Relaxed structures from a DFT study of interstitial H in amorphous InGaZnO4

They can include metastable forms and reference structures, such as a clean host or a free molecule. Learned potentials proposed many of the starting structures, and made any amorphous part.

A periodic cell (Ga24HIn24O96Zn24, charge -1), relaxed in HSE06:
169
Lattice="12.8387 0 0 0 12.8387 0 0 0 12.8387" pbc="T T T"
O 2.434 6.103 0.145
O 12.633 9.373 0.155
In 12.696 12.618 0.156
In 6.572 12.24 0.287
O 6.688 3.846 0.373
O 9.835 6.592 0.468
O 9.932 9.723 0.533
O 7.105 10.021 0.537
Zn 11.396 2.797 0.571
Zn 3.101 10.666 0.555
In 0.823 7.692 0.724
In 8.506 8.23 0.703
Zn 9.445 11.6 0.742
In 1.692 2.345 0.847
Ga 5.271 2.789 0.839
O 5.479 1.02 0.954
O 2.748 8.578 1.007
O 4.97 6.202 1.106
O 1.498 11.67 1.304
Zn 8.443 3.733 1.378
O 4.798 11.261 1.434
O 12.655 1.563 1.54
O 11.234 11.954 1.519
Ga 3.43 5.238 1.588
Zn 11.605 10.027 1.725
O 8.081 12.486 1.75
O 10.508 4.062 2.024
Zn 10.872 6.018 2.006
O 1.952 4.039 2.079
O 12.746 6.659 2.298
O 2.748 1.202 2.397
O 4.622 3.655 2.441
In 6.153 9.919 2.432
Zn 4.792 0.075 2.616
O 7.626 8.251 2.592
O 7.591 2.526 2.685
Zn 6.075 6.792 2.702
O 7.612 5.333 2.794
Zn 11.747 0.432 2.933
Ga 3.083 8.15 2.854
Ga 1.8 12.477 2.925
Ga 8.397 0.94 2.989
O 2.846 6.313 3.05
O 4.846 8.467 3.208
O 10.188 1.459 3.5
O 1.626 8.987 3.523
O 11.295 9.357 3.517
In 3.008 2.838 3.624
In 6.338 3.893 3.635
In 0.816 5.232 3.587
O 10.082 6.727 3.617
Ga 10.641 3.253 3.663
Zn 9.288 8.485 3.713
Zn 12.737 8.098 3.818
O 0.385 12.814 4.041
O 3.019 11.771 4.102
Ga 8.748 5.695 4.209
O 12.337 3.661 4.255
O 5.394 5.758 4.345
O 6.327 10.504 4.386
O 8.082 0.146 4.589
Ga 6.346 12.358 4.565
O 9.326 3.989 4.764
O 2.333 4.391 4.81
Ga 3.586 5.775 4.939
Zn 2.146 10.21 4.913
O 0.07 6.624 5.032
O 4.099 1.982 5.097
Zn 5.138 9.139 5.191
O 9.121 9.369 5.346
Zn 3.917 0.083 5.406
O 3.432 7.488 5.494
Zn 9.684 0.636 5.628
In 11.02 10.058 5.559
O 6.644 3.627 5.66
O 10.944 12.094 5.697
O 8.117 6.303 5.827
O 0.514 10.368 5.994
In 0.083 12.428 6.135
Ga 8.373 3.295 6.215
In 12.532 3.184 6.263
O 3.654 9.977 6.252
In 6.098 6.176 6.417
O 5.799 12.728 6.371
O 10.702 2.334 6.468
O 6.154 8.269 6.626
O 0.684 1.473 6.709
In 4.755 3.088 6.667
O 4.239 5.086 6.674
Zn 8.074 8.702 6.735
Ga 12.737 6.47 6.799
O 8.408 1.542 6.948
O 2.754 12.653 7.03
H 7.36 11.111 7.134
O 0.65 4.743 7.162
O 11.457 8.969 7.271
Zn 9.288 6.025 7.402
In 3.029 8.132 7.354
Ga 6.802 0.853 7.583
O 11.211 5.921 7.721
O 0.959 7.686 7.705
Ga 3.306 11.068 7.689
O 8.682 4.183 7.814
O 7.598 10.466 7.807
Ga 2.037 1.252 7.914
O 3.071 2.731 7.908
Ga 0.229 9.767 7.9
O 6.015 2.436 8.137
O 12.516 11.566 8.206
O 8.851 7.686 8.328
In 9.981 2.261 8.42
In 2.291 4.559 8.388
Zn 5.949 9.555 8.404
O 2.099 9.882 8.47
O 6.181 5.893 8.567
O 2.963 6.404 8.817
O 4.489 8.415 8.921
Zn 10.489 8.746 8.92
O 4.565 11.089 8.994
O 11.891 3.144 9.142
O 7.079 0.069 9.197
Ga 11.752 4.982 9.214
In 6.968 3.931 9.295
Ga 4.705 6.623 9.391
O 10.298 0.476 9.45
O 1.337 0.78 9.535
Ga 1.04 7.544 9.633
Ga 11.38 11.844 9.587
O 0.536 5.741 9.746
O 12.651 8.962 9.751
O 10.038 10.523 9.816
O 8.678 2.688 10.044
In 8.078 11.271 9.975
Zn 5.332 12.61 9.991
O 7.133 9.298 10.149
In 8.084 7.382 10.238
Zn 3.511 9.755 10.228
O 2.206 3.643 10.375
O 3.979 1.021 10.596
O 5.326 3.891 10.614
O 10.634 5.241 10.639
In 0.175 2.163 10.68
O 7.747 5.362 10.773
Ga 2.432 0.054 10.889
Ga 3.862 2.883 10.924
O 10.07 8.032 10.877
O 2.078 8.185 11.05
O 4.582 6.522 11.192
In 9.507 1.229 11.344
Zn 9.184 4.161 11.311
Zn 0.766 9.969 11.268
O 6.126 11.407 11.314
O 12.157 11.413 11.267
O 2.448 11.125 11.359
Zn 10.892 9.763 11.638
In 1.22 5.092 11.661
Ga 10.875 6.654 11.793
Ga 6.228 9.472 11.802
O 11.525 1.265 11.854
O 4.438 9.217 11.938
O 8.619 12.313 11.878
O 1.448 0.966 12.127
In 6.09 5.521 12.187
O 12.624 6.543 12.211
O 7.076 7.592 12.162
Ga 3.519 7.612 12.279
O 0.236 3.47 12.392
O 9.493 2.89 12.728
O 3.629 3.115 12.786
